Relaxed structures from a DFT study of O on C's site at the single Shockley stacking fault (4,2) on (0001) in SiC (P63mc)

They can include metastable forms and reference structures, such as a clean host or a free molecule. Learned potentials proposed many of the starting structures, and made any amorphous part.

A guest at one site (C143OSi144), relaxed in r2SCAN:
288
Lattice="9.2357 -5.3322 0 0 10.6644 0 -1.5393 -0.8887 30.214" pbc="T T T"
Si 7.676 -2.661 0.006
Si 9.22 0.017 0.006
Si 4.686 2.672 -0.003
Si 7.701 2.68 0
Si 6.148 5.326 0.002
Si 1.54 8.01 0.001
Si 4.609 7.987 0
Si 1.316 2.799 0.094
C 4.601 -2.658 1.894
C 7.672 -2.661 1.898
C -0.014 0.014 1.891
C 3.069 0.026 1.865
C 6.148 0.006 1.886
C 1.496 2.691 1.941
C 4.59 2.662 1.865
C 7.681 2.677 1.894
C 3.059 5.338 1.891
C 6.139 5.337 1.893
C -0.017 5.351 1.898
C 1.526 8.011 1.893
Si 6.138 -3.549 2.524
Si 1.523 -0.875 2.511
Si 4.611 -0.879 2.514
Si 7.686 -0.883 2.521
Si -0.035 1.788 2.542
Si 3.05 1.794 2.515
Si 6.146 1.779 2.514
Si 1.513 4.469 2.542
Si 4.598 4.451 2.511
Si 7.682 4.453 2.519
Si -0.015 7.124 2.524
Si 3.063 7.118 2.519
C 6.142 -3.549 4.412
C 1.53 -0.877 4.4
C 4.604 -0.879 4.402
C 7.683 -0.881 4.409
C -0.019 1.781 4.423
C 3.065 1.785 4.405
C 6.142 1.784 4.402
C 4.603 4.446 4.4
C 1.527 4.459 4.423
C 7.683 4.452 4.408
C -0.012 7.121 4.412
C 3.065 7.117 4.407
Si 7.68 -4.439 5.043
Si 3.067 -1.769 5.031
Si 6.144 -1.77 5.034
Si 1.526 0.896 5.037
Si 4.605 0.897 5.034
Si 7.684 0.897 5.034
Si -0.014 3.563 5.039
Si 3.065 3.563 5.037
Si 6.144 3.561 5.031
Si 1.527 6.234 5.043
Si 4.603 6.225 5.034
Si -0.011 8.898 5.034
C 7.683 -4.438 6.928
C 3.068 -1.77 6.92
C 6.145 -1.771 6.922
C 1.529 0.895 6.924
C 4.608 0.895 6.922
C 7.685 0.896 6.922
C -0.012 3.562 6.926
C 3.068 3.561 6.924
C 6.146 3.561 6.92
C 1.528 6.23 6.928
C 4.606 6.225 6.922
C -0.009 8.896 6.922
Si 4.607 -2.661 7.553
Si 7.685 -2.66 7.557
Si -0.01 0.007 7.556
Si 3.069 0.007 7.555
Si 6.147 0.006 7.554
Si 1.529 2.672 7.556
Si 4.608 2.672 7.555
Si 7.687 2.673 7.553
Si -0.011 5.34 7.557
Si 3.067 5.338 7.556
Si 6.145 5.337 7.556
Si 1.529 8.007 7.556
C 4.61 -2.662 9.448
C 7.688 -2.661 9.45
C -0.008 0.005 9.449
C 3.071 0.005 9.448
C 6.15 0.005 9.448
C 1.532 2.671 9.449
C 4.611 2.671 9.448
C 7.689 2.671 9.448
C -0.008 5.337 9.45
C 3.071 5.337 9.449
C 6.148 5.336 9.45
C 1.532 8.004 9.45
Si 7.689 -4.439 10.074
Si 3.072 -1.773 10.074
Si 6.149 -1.773 10.074
Si 1.532 0.893 10.074
Si 4.611 0.893 10.074
Si 7.689 0.894 10.074
Si -0.008 3.559 10.074
Si 3.071 3.559 10.074
Si 6.15 3.559 10.074
Si 1.532 6.226 10.074
Si 4.61 6.225 10.074
Si -0.007 8.892 10.074
C 7.691 -4.44 11.962
C 3.074 -1.774 11.962
C 6.152 -1.774 11.962
C 1.535 0.892 11.962
C 4.613 0.892 11.962
C 7.691 0.892 11.962
C -0.005 3.558 11.962
C 3.074 3.558 11.962
C 6.152 3.558 11.962
C 1.534 6.224 11.962
C 4.613 6.224 11.962
C -0.005 8.89 11.962
Si 6.153 -3.552 12.59
Si 1.535 -0.886 12.589
Si 4.614 -0.886 12.59
Si 7.692 -0.886 12.589
Si -0.004 1.78 12.589
Si 3.074 1.78 12.59
Si 6.153 1.78 12.59
Si 1.535 4.446 12.589
Si 4.614 4.446 12.589
Si 7.692 4.446 12.59
Si -0.004 7.113 12.59
Si 3.074 7.113 12.59
C 6.155 -3.553 14.478
C 1.537 -0.887 14.478
C 4.616 -0.887 14.478
C 7.694 -0.887 14.478
C -0.002 1.779 14.478
C 3.077 1.779 14.478
C 6.155 1.779 14.478
C 1.537 4.445 14.478
C 4.616 4.445 14.478
C 7.694 4.445 14.478
C -0.002 7.111 14.478
C 3.077 7.111 14.478
Si 4.616 -2.665 15.105
Si 7.695 -2.665 15.104
Si -0.001 0.001 15.105
Si 3.077 0.001 15.105
Si 6.156 0.001 15.105
Si 1.538 2.667 15.105
Si 4.616 2.667 15.105
Si 7.695 2.667 15.105
Si -0.001 5.333 15.105
Si 3.077 5.333 15.105
Si 6.156 5.333 15.105
Si 1.538 7.999 15.105
C 4.619 -2.667 16.993
C 7.697 -2.666 16.992
C 0.001 0 16.993
C 3.079 0 16.993
C 6.158 0 16.993
C 1.54 2.666 16.993
C 4.619 2.666 16.993
C 7.697 2.666 16.993
C 0.001 5.332 16.992
C 3.08 5.332 16.993
C 6.158 5.332 16.993
C 1.54 7.998 16.993
Si 7.698 -4.444 17.624
Si 3.08 -1.778 17.624
Si 6.159 -1.778 17.624
Si 1.541 0.888 17.624
Si 4.619 0.888 17.624
Si 7.698 0.888 17.624
Si 0.002 3.554 17.624
Si 3.08 3.554 17.624
Si 6.159 3.554 17.624
Si 1.541 6.22 17.624
Si 4.619 6.22 17.624
Si 0.001 8.887 17.624
C 7.7 -4.446 19.518
C 3.083 -1.779 19.518
C 6.161 -1.779 19.518
C 1.543 0.887 19.518
C 4.622 0.887 19.518
C 7.701 0.887 19.518
C 0.004 3.553 19.518
C 3.082 3.553 19.518
C 6.161 3.553 19.518
C 1.544 6.219 19.518
C 4.622 6.218 19.518
C 0.004 8.885 19.518
Si 4.622 -2.669 20.142
Si 7.701 -2.668 20.142
Si 0.004 -0.002 20.143
Si 3.083 -0.002 20.143
Si 6.162 -0.002 20.142
Si 1.543 2.664 20.143
Si 4.622 2.664 20.142
Si 7.701 2.664 20.143
Si 0.005 5.33 20.143
Si 3.083 5.329 20.143
Si 6.162 5.329 20.143
Si 1.544 7.996 20.142
C 4.625 -2.671 22.028
C 7.704 -2.67 22.029
C 0.007 -0.003 22.031
C 3.086 -0.004 22.031
C 6.166 -0.003 22.028
C 1.546 2.662 22.031
C 4.625 2.663 22.029
C 7.704 2.664 22.032
C 0.008 5.328 22.031
C 3.085 5.328 22.032
C 6.165 5.328 22.031
C 1.546 7.995 22.029
Si 6.165 -3.559 22.662
Si 1.546 -0.893 22.661
Si 4.628 -0.894 22.658
Si 7.704 -0.893 22.662
Si 0.007 1.774 22.664
Si 3.086 1.774 22.661
Si 6.164 1.774 22.662
Si 1.546 4.438 22.666
Si 4.625 4.44 22.663
Si 7.705 4.441 22.666
Si 0.007 7.106 22.663
Si 3.085 7.105 22.662
C 4.634 -0.898 24.547
C 6.168 -3.56 24.554
C 1.55 -0.895 24.556
C 7.707 -0.895 24.554
C 0.008 1.773 24.559
C 3.09 1.772 24.556
C 6.167 1.774 24.555
C 1.548 4.434 24.563
C 4.627 4.439 24.556
C 7.71 4.442 24.563
C 0.009 7.105 24.556
C 3.087 7.104 24.555
Si 4.629 -2.675 25.177
Si 7.705 -2.67 25.184
Si 0.018 0 25.187
Si 3.096 -0.01 25.165
Si 6.171 -0.005 25.177
Si 1.548 2.651 25.187
Si 4.628 2.662 25.181
Si 7.706 2.662 25.182
Si 0.007 5.327 25.183
Si 3.087 5.326 25.182
Si 6.166 5.329 25.183
Si 1.548 7.992 25.181
C 3.111 -0.018 27.047
C 4.631 -2.677 27.063
C 7.707 -2.672 27.074
C 0.023 0.002 27.093
C 6.173 -0.005 27.064
C 1.549 2.645 27.094
C 4.626 2.662 27.07
C 7.705 2.666 27.069
C 0.007 5.327 27.068
C 3.083 5.325 27.07
C 6.166 5.329 27.068
C 1.548 7.994 27.071
Si 1.585 0.862 27.609
Si 7.701 -4.449 27.704
Si 3.099 -1.792 27.687
Si 6.162 -1.78 27.696
Si 4.641 0.879 27.687
Si 7.706 0.888 27.695
Si 0.007 3.555 27.704
Si 3.084 3.553 27.694
Si 6.168 3.557 27.697
Si 1.543 6.212 27.697
Si 4.624 6.214 27.695
Si 0.004 8.883 27.694
O 1.865 0.697 29.434
C 7.646 -4.444 29.58
C 3.092 -1.794 29.576
C 6.152 -1.775 29.58
C 0.013 -1.747 29.579
C 4.638 0.887 29.576
C 7.692 0.913 29.583
C 3.059 3.528 29.579
C -0.026 3.603 29.579
C 6.152 3.562 29.584
C 1.532 6.222 29.584
C 4.596 6.213 29.583
Si 7.689 -6.206 30.209
Si 1.57 -0.955 30.211
Si 4.625 -0.892 30.204
Si 1.523 4.443 30.209

A guest at one site (C143OSi144), relaxed in r2SCAN:
288
Lattice="9.2357 -5.3322 0 0 10.6644 0 -1.5393 -0.8887 30.214" pbc="T T T"
Si 7.752 -2.649 0.003
Si 0.021 0.018 0.002
Si 6.137 0.018 0.002
Si 9.217 0.022 0.006
Si 7.642 2.683 0.004
Si 3.079 5.371 0.003
Si 6.177 5.354 0.006
Si 1.509 7.979 0
Si 4.649 7.979 0
Si 1.682 2.798 0.102
Si 4.475 2.798 0.101
C 3.079 0.045 1.819
C 4.621 -2.648 1.893
C 7.703 -2.644 1.898
C 0.001 0.024 1.896
C 6.157 0.024 1.896
C 7.691 2.688 1.898
C -0.003 5.358 1.9
C 3.079 5.354 1.902
C 6.161 5.358 1.9
C 1.537 8.017 1.893
C 1.526 2.707 1.965
C 4.631 2.707 1.965
Si 6.162 -3.532 2.523
Si 1.539 -0.861 2.501
Si 4.618 -0.861 2.501
Si 7.697 -0.867 2.523
Si -0.005 1.801 2.538
Si 3.079 1.812 2.528
Si 6.163 1.801 2.538
Si 1.535 4.481 2.548
Si 4.623 4.481 2.547
Si 7.696 4.465 2.523
Si -0.005 7.133 2.523
Si 3.079 7.131 2.523
C 6.157 -3.535 4.412
C 1.545 -0.867 4.396
C 4.612 -0.867 4.396
C 7.697 -0.87 4.411
C -0.004 1.792 4.423
C 3.079 1.787 4.417
C 6.162 1.792 4.423
C 1.539 4.47 4.428
C 4.618 4.47 4.428
C 7.697 4.462 4.411
C 0 7.13 4.412
C 3.079 7.131 4.412
Si 7.694 -4.427 5.043
Si 3.079 -1.757 5.032
Si 6.155 -1.757 5.032
Si 1.539 0.905 5.04
Si 4.619 0.905 5.04
Si 7.699 0.906 5.043
Si -0.001 3.572 5.042
Si 3.079 3.572 5.042
Si 6.159 3.572 5.042
Si 1.54 6.244 5.045
Si 4.618 6.244 5.045
Si 0.003 8.907 5.032
C 7.694 -4.43 6.93
C 3.079 -1.761 6.922
C 6.155 -1.761 6.922
C 1.539 0.901 6.928
C 4.619 0.901 6.928
C 7.699 0.902 6.93
C -0.001 3.569 6.929
C 3.079 3.568 6.929
C 6.158 3.569 6.929
C 1.54 6.238 6.931
C 4.618 6.238 6.931
C 0.003 8.904 6.922
Si 7.695 -2.652 7.557
Si 4.617 -2.65 7.557
Si -0.001 0.014 7.558
Si 3.079 0.014 7.557
Si 6.158 0.014 7.558
Si 1.539 2.678 7.558
Si 4.619 2.678 7.558
Si 7.699 2.68 7.557
Si 0.002 5.346 7.56
Si 3.079 5.346 7.558
Si 6.156 5.346 7.56
Si 1.54 8.015 7.557
C 4.618 -2.655 9.451
C 7.695 -2.656 9.45
C 0 0.009 9.451
C 3.079 0.009 9.451
C 6.158 0.009 9.451
C 1.539 2.675 9.451
C 4.619 2.675 9.451
C 7.698 2.676 9.45
C 0.001 5.342 9.452
C 3.079 5.342 9.451
C 6.157 5.342 9.452
C 1.54 8.009 9.451
Si 7.696 -4.435 10.075
Si 3.079 -1.768 10.076
Si 6.157 -1.768 10.075
Si 1.539 0.897 10.075
Si 4.618 0.897 10.075
Si 7.697 0.898 10.075
Si 0 3.563 10.075
Si 3.079 3.563 10.075
Si 6.158 3.563 10.075
Si 1.54 6.23 10.075
Si 4.618 6.23 10.075
Si 0.001 8.896 10.075
C 7.697 -4.439 11.963
C 3.079 -1.773 11.963
C 6.157 -1.773 11.963
C 1.54 0.893 11.963
C 4.618 0.893 11.963
C 7.697 0.893 11.963
C 0 3.559 11.962
C 3.079 3.559 11.962
C 6.158 3.559 11.963
C 1.54 6.226 11.963
C 4.618 6.226 11.963
C 0 8.892 11.963
Si 6.157 -3.551 12.589
Si 1.54 -0.885 12.589
Si 4.618 -0.885 12.589
Si 7.697 -0.885 12.589
Si 0 1.781 12.589
Si 3.079 1.781 12.589
Si 6.157 1.781 12.589
Si 1.54 4.447 12.588
Si 4.618 4.447 12.588
Si 7.697 4.447 12.589
Si 0 7.114 12.589
Si 3.079 7.114 12.589
C 6.157 -3.555 14.477
C 1.54 -0.889 14.477
C 4.618 -0.889 14.477
C 7.697 -0.889 14.477
C 0 1.777 14.477
C 3.079 1.777 14.477
C 6.157 1.777 14.477
C 1.54 4.443 14.476
C 4.618 4.443 14.477
C 7.697 4.443 14.477
C 0 7.109 14.477
C 3.079 7.109 14.477
Si 4.618 -2.667 15.103
Si 7.697 -2.667 15.102
Si 0 -0.001 15.103
Si 3.079 -0.001 15.103
Si 6.158 -0.001 15.103
Si 1.54 2.665 15.102
Si 4.618 2.665 15.102
Si 7.697 2.665 15.102
Si 0 5.331 15.102
Si 3.079 5.331 15.102
Si 6.157 5.331 15.102
Si 1.54 7.997 15.103
C 4.618 -2.672 16.99
C 7.697 -2.671 16.99
C 0 -0.005 16.99
C 3.079 -0.005 16.99
C 6.158 -0.005 16.99
C 1.54 2.661 16.99
C 4.618 2.661 16.99
C 7.697 2.661 16.99
C 0.001 5.327 16.99
C 3.079 5.327 16.99
C 6.157 5.327 16.99
C 1.54 7.993 16.99
Si 7.696 -4.449 17.62
Si 3.079 -1.783 17.62
Si 6.158 -1.784 17.62
Si 1.54 0.883 17.621
Si 4.619 0.883 17.62
Si 7.698 0.882 17.62
Si 0 3.549 17.621
Si 3.079 3.549 17.621
Si 6.157 3.549 17.62
Si 1.54 6.214 17.621
Si 4.617 6.214 17.62
Si 0 8.881 17.62
C 7.696 -4.453 19.513
C 3.079 -1.788 19.513
C 6.157 -1.788 19.513
C 1.54 0.879 19.514
C 4.619 0.879 19.513
C 7.699 0.877 19.513
C 0 3.544 19.515
C 3.079 3.544 19.515
C 6.158 3.544 19.513
C 1.54 6.209 19.514
C 4.616 6.209 19.513
C 0 8.877 19.513
Si 4.618 -2.679 20.136
Si 7.696 -2.676 20.138
Si -0.001 -0.01 20.136
Si 3.08 -0.01 20.136
Si 6.159 -0.011 20.136
Si 1.54 2.656 20.138
Si 4.618 2.656 20.138
Si 7.697 2.653 20.136
Si 0.001 5.32 20.141
Si 3.078 5.32 20.141
Si 6.156 5.321 20.136
Si 1.54 7.986 20.136
C 4.619 -2.685 22.021
C 7.697 -2.679 22.026
C -0.002 -0.014 22.023
C 3.081 -0.014 22.023
C 6.16 -0.014 22.021
C 7.696 2.648 22.022
C 1.54 2.651 22.026
C 4.618 2.653 22.026
C 0.002 5.315 22.031
C 3.077 5.315 22.031
C 6.155 5.318 22.022
C 1.54 7.981 22.022
Si 1.54 -0.907 22.646
Si 4.624 -0.908 22.646
Si 7.691 4.424 22.646
Si 6.16 -3.571 22.656
Si 7.696 -0.903 22.661
Si 0 1.764 22.656
Si 3.079 1.764 22.656
Si 6.155 1.761 22.656
Si 1.54 4.424 22.667
Si 4.619 4.43 22.661
Si 0 7.093 22.657
Si 3.079 7.093 22.657
C 6.163 -3.574 24.55
C 1.54 -0.909 24.533
C 4.63 -0.916 24.532
C 6.151 1.758 24.55
C 7.685 4.416 24.532
C 7.696 -0.903 24.557
C -0.001 1.759 24.55
C 3.08 1.759 24.55
C 1.54 4.416 24.571
C 4.619 4.429 24.557
C 0 7.09 24.55
C 3.08 7.09 24.55
Si -0.016 -0.03 25.137
Si 3.095 -0.03 25.137
Si 4.624 -2.689 25.17
Si 7.698 -2.681 25.182
Si 6.152 -0.017 25.181
Si 1.54 2.633 25.194
Si 7.69 2.644 25.17
Si 4.617 2.651 25.182
Si -0.001 5.315 25.186
Si 3.08 5.315 25.186
Si 6.163 5.316 25.181
Si 1.54 7.981 25.169
C -0.027 -0.044 27.005
C 3.107 -0.045 27.004
C 4.63 -2.692 27.056
C 7.701 -2.675 27.071
C 6.141 -0.011 27.074
C 1.54 2.596 27.121
C 7.685 2.641 27.056
C 4.614 2.657 27.071
C 0.001 5.315 27.073
C 3.079 5.315 27.073
C 6.174 5.321 27.074
C 1.54 7.982 27.058
Si 1.54 0.755 27.552
Si 7.724 -4.448 27.702
Si 3.095 -1.811 27.672
Si 6.157 -1.787 27.698
Si 4.591 0.884 27.702
Si 7.683 0.871 27.697
Si -0.002 3.54 27.714
Si 3.081 3.54 27.714
Si 6.158 3.545 27.698
Si 1.54 6.209 27.697
Si 4.632 6.203 27.697
Si -0.015 8.853 27.672
O 1.541 0.326 29.17
C 3.109 -1.829 29.566
C 6.152 -1.762 29.585
C -1.422 0.919 29.599
C 4.502 0.919 29.599
C 7.65 0.895 29.584
C -0.011 3.624 29.589
C 3.09 3.623 29.589
C 6.163 3.571 29.585
C 1.54 6.241 29.585
C 4.665 6.227 29.584
C -0.03 8.836 29.566
Si 1.54 -1.043 30.138

A guest at one site (C143OSi144), relaxed in r2SCAN:
288
Lattice="9.2357 -5.3322 0 0 10.6644 0 -1.5393 -0.8887 30.214" pbc="T T T"
Si 7.647 -2.662 0.006
Si 9.228 -0.031 0.002
Si 9.203 5.314 0.012
Si 1.518 7.953 0.006
Si 4.587 8.007 0.002
Si 2.965 -0.112 0.102
Si 1.386 2.624 0.102
C 4.563 2.635 1.774
C 4.593 -2.68 1.896
C 7.662 -2.678 1.901
C 3.05 -0.05 1.948
C -0.022 -0.013 1.907
C 6.131 -0.015 1.889
C 1.482 2.666 1.948
C 7.674 2.654 1.888
C -0.024 5.317 1.896
C 3.053 5.317 1.889
C 6.135 5.319 1.888
C 1.512 7.974 1.901
Si 6.128 -3.572 2.522
Si 1.503 -0.92 2.549
Si 4.603 -0.912 2.54
Si 7.669 -0.901 2.522
Si -0.045 1.762 2.549
Si 3.051 1.762 2.499
Si 6.112 1.771 2.476
Si 1.512 4.442 2.54
Si 4.59 4.408 2.476
Si 7.67 4.428 2.52
Si -0.029 7.093 2.522
Si 3.055 7.092 2.522
C 6.134 -3.57 4.41
C 1.513 -0.907 4.425
C 4.602 -0.905 4.42
C 7.673 -0.9 4.409
C -0.029 1.763 4.425
C 3.059 1.766 4.395
C 6.125 1.769 4.381
C 1.517 4.438 4.42
C 4.595 4.42 4.381
C 7.673 4.43 4.409
C -0.025 7.097 4.41
C 3.057 7.095 4.409
Si 7.67 -4.459 5.043
Si 3.06 -1.793 5.041
Si 6.138 -1.793 5.041
Si 1.519 0.877 5.036
Si 4.597 0.879 5.029
Si 7.667 0.88 5.025
Si -0.023 3.546 5.041
Si 3.059 3.542 5.029
Si 6.131 3.54 5.024
Si 1.516 6.213 5.041
Si 4.596 6.2 5.025
Si -0.027 8.872 5.043
C 7.678 -4.455 6.928
C 3.063 -1.789 6.926
C 6.142 -1.789 6.926
C 1.524 0.88 6.923
C 4.601 0.88 6.918
C 7.675 0.881 6.916
C -0.018 3.547 6.926
C 3.063 3.545 6.918
C 6.138 3.544 6.916
C 1.521 6.214 6.926
C 4.6 6.206 6.916
C -0.019 8.876 6.928
Si 4.603 -2.679 7.553
Si 7.681 -2.676 7.558
Si -0.016 -0.009 7.556
Si 3.064 -0.009 7.554
Si 6.14 -0.009 7.553
Si 1.525 2.658 7.554
Si 4.602 2.657 7.552
Si 7.677 2.657 7.554
Si -0.019 5.326 7.553
Si 3.062 5.322 7.553
Si 6.14 5.32 7.554
Si 1.523 7.99 7.558
C 4.608 -2.674 9.447
C 7.686 -2.673 9.45
C -0.01 -0.006 9.448
C 3.069 -0.006 9.447
C 6.146 -0.006 9.446
C 1.529 2.661 9.447
C 4.607 2.66 9.446
C 7.685 2.66 9.447
C -0.012 5.327 9.447
C 3.068 5.326 9.446
C 6.146 5.325 9.447
C 1.529 7.993 9.45
Si 7.687 -4.45 10.073
Si 3.07 -1.783 10.073
Si 6.148 -1.783 10.072
Si 1.531 0.884 10.073
Si 4.609 0.883 10.072
Si 7.686 0.884 10.073
Si -0.009 3.55 10.073
Si 3.069 3.549 10.072
Si 6.147 3.549 10.073
Si 1.529 6.216 10.072
Si 4.608 6.214 10.073
Si -0.01 8.882 10.073
C 7.692 -4.446 11.96
C 3.075 -1.78 11.96
C 6.153 -1.78 11.96
C 1.536 0.887 11.96
C 4.614 0.887 11.96
C 7.692 0.886 11.96
C -0.004 3.553 11.96
C 3.075 3.553 11.96
C 6.153 3.552 11.961
C 1.535 6.218 11.96
C 4.614 6.218 11.96
C -0.004 8.885 11.96
Si 6.154 -3.557 12.588
Si 1.536 -0.89 12.587
Si 4.615 -0.89 12.588
Si 7.693 -0.89 12.588
Si -0.003 1.776 12.588
Si 3.076 1.776 12.588
Si 6.154 1.776 12.588
Si 1.537 4.442 12.588
Si 4.615 4.442 12.588
Si 7.693 4.442 12.588
Si -0.003 7.108 12.588
Si 3.076 7.108 12.588
C 6.159 -3.553 14.476
C 1.542 -0.887 14.476
C 4.62 -0.887 14.476
C 7.699 -0.887 14.476
C 0.002 1.779 14.476
C 3.081 1.779 14.476
C 6.16 1.779 14.476
C 1.542 4.445 14.476
C 4.62 4.445 14.476
C 7.699 4.445 14.476
C 0.002 7.111 14.476
C 3.081 7.111 14.476
Si 4.621 -2.664 15.103
Si 7.7 -2.664 15.103
Si 0.003 0.002 15.103
Si 3.082 0.002 15.103
Si 6.161 0.002 15.103
Si 1.543 2.668 15.103
Si 4.621 2.668 15.103
Si 7.7 2.668 15.103
Si 0.003 5.334 15.103
Si 3.082 5.334 15.103
Si 6.161 5.334 15.103
Si 1.543 8 15.103
C 4.627 -2.661 16.99
C 7.705 -2.661 16.99
C 0.009 0.005 16.99
C 3.087 0.005 16.99
C 6.166 0.005 16.99
C 1.548 2.671 16.99
C 4.627 2.671 16.991
C 7.705 2.672 16.99
C 0.009 5.338 16.99
C 3.088 5.337 16.99
C 6.166 5.337 16.99
C 1.548 8.004 16.99
Si 7.706 -4.438 17.623
Si 3.088 -1.772 17.622
Si 6.167 -1.772 17.622
Si 1.549 0.894 17.622
Si 4.627 0.894 17.622
Si 7.706 0.896 17.622
Si 0.01 3.561 17.622
Si 3.088 3.56 17.622
Si 6.167 3.561 17.623
Si 1.549 6.227 17.622
Si 4.629 6.226 17.622
Si 0.01 8.893 17.623
C 7.712 -4.435 19.516
C 3.094 -1.769 19.515
C 6.173 -1.768 19.515
C 1.554 0.897 19.515
C 4.633 0.897 19.515
C 7.712 0.9 19.515
C 0.015 3.564 19.515
C 3.094 3.564 19.515
C 6.173 3.564 19.516
C 1.555 6.23 19.515
C 4.636 6.229 19.515
C 0.015 8.897 19.516
Si 4.635 -2.658 20.138
Si 7.713 -2.657 20.141
Si 0.016 0.009 20.142
Si 3.094 0.009 20.14
Si 6.175 0.011 20.138
Si 1.555 2.675 20.14
Si 4.634 2.676 20.14
Si 7.713 2.678 20.144
Si 0.016 5.343 20.138
Si 3.096 5.342 20.138
Si 6.176 5.341 20.144
Si 1.555 8.008 20.141
C 4.64 -2.655 22.023
C 7.718 -2.656 22.029
C 0.022 0.013 22.03
C 3.1 0.011 22.027
C 6.182 0.014 22.024
C 1.559 2.679 22.027
C 4.64 2.679 22.026
C 7.719 2.683 22.034
C 0.02 5.346 22.023
C 3.103 5.347 22.024
C 6.183 5.343 22.034
C 1.559 8.012 22.029
Si 6.178 -3.543 22.662
Si 1.559 -0.875 22.664
Si 4.644 -0.878 22.651
Si 7.721 -0.878 22.656
Si 0.022 1.788 22.664
Si 3.102 1.791 22.655
Si 6.181 1.791 22.66
Si 1.562 4.461 22.651
Si 4.642 4.457 22.66
Si 7.726 4.461 22.676
Si 0.021 7.122 22.662
Si 3.1 7.125 22.656
C 4.654 -0.876 24.537
C 7.727 -0.879 24.548
C 3.105 1.793 24.544
C 1.568 4.469 24.537
C 3.102 7.131 24.548
C 6.18 -3.541 24.558
C 1.566 -0.873 24.56
C 0.027 1.793 24.56
C 6.185 1.794 24.553
C 4.646 4.46 24.553
C 7.738 4.468 24.581
C 0.024 7.123 24.558
Si 7.721 -2.654 25.181
Si 4.641 -2.647 25.177
Si 0.053 0.03 25.228
Si 3.115 0.01 25.158
Si 6.191 0.011 25.167
Si 1.566 2.692 25.158
Si 4.643 2.68 25.174
Si 7.724 2.683 25.187
Si 0.028 5.342 25.177
Si 6.186 5.348 25.187
Si 3.105 5.356 25.167
Si 1.562 8.014 25.181
C 3.151 -0.004 27.024
C 6.203 0.007 27.05
C 1.572 2.731 27.024
C 3.108 5.369 27.05
C 7.717 -2.659 27.071
C 4.635 -2.645 27.071
C 4.639 2.678 27.062
C 7.724 2.685 27.075
C 0.027 5.336 27.071
C 6.187 5.347 27.075
C 1.556 8.012 27.071
C 0.096 0.056 27.156
Si 7.73 -4.429 27.716
Si 3.087 -1.755 27.687
Si 6.176 -1.766 27.691
Si 4.671 0.887 27.67
Si 7.727 0.895 27.691
Si 1.744 1.007 27.718
Si 0.024 3.551 27.687
Si 3.103 3.602 27.67
Si 6.176 3.566 27.694
Si 1.558 6.231 27.691
Si 4.639 6.244 27.691
Si 0.029 8.909 27.716
C 7.619 -4.453 29.601
C 6.141 -1.782 29.582
C 3.019 -1.721 29.589
C 4.68 0.873 29.552
C 7.704 0.852 29.58
C 0.019 3.475 29.589
C 6.145 3.548 29.582
C 3.096 3.617 29.552
C 1.527 6.209 29.582
C 4.59 6.246 29.58
C -0.047 8.825 29.601
O 1.02 0.589 29.973
Si 3.118 1.8 29.984
Si 4.602 -0.88 30.211
Si 6.168 1.765 30.211
Si 1.539 4.425 30.211
Si 4.613 4.459 30.211
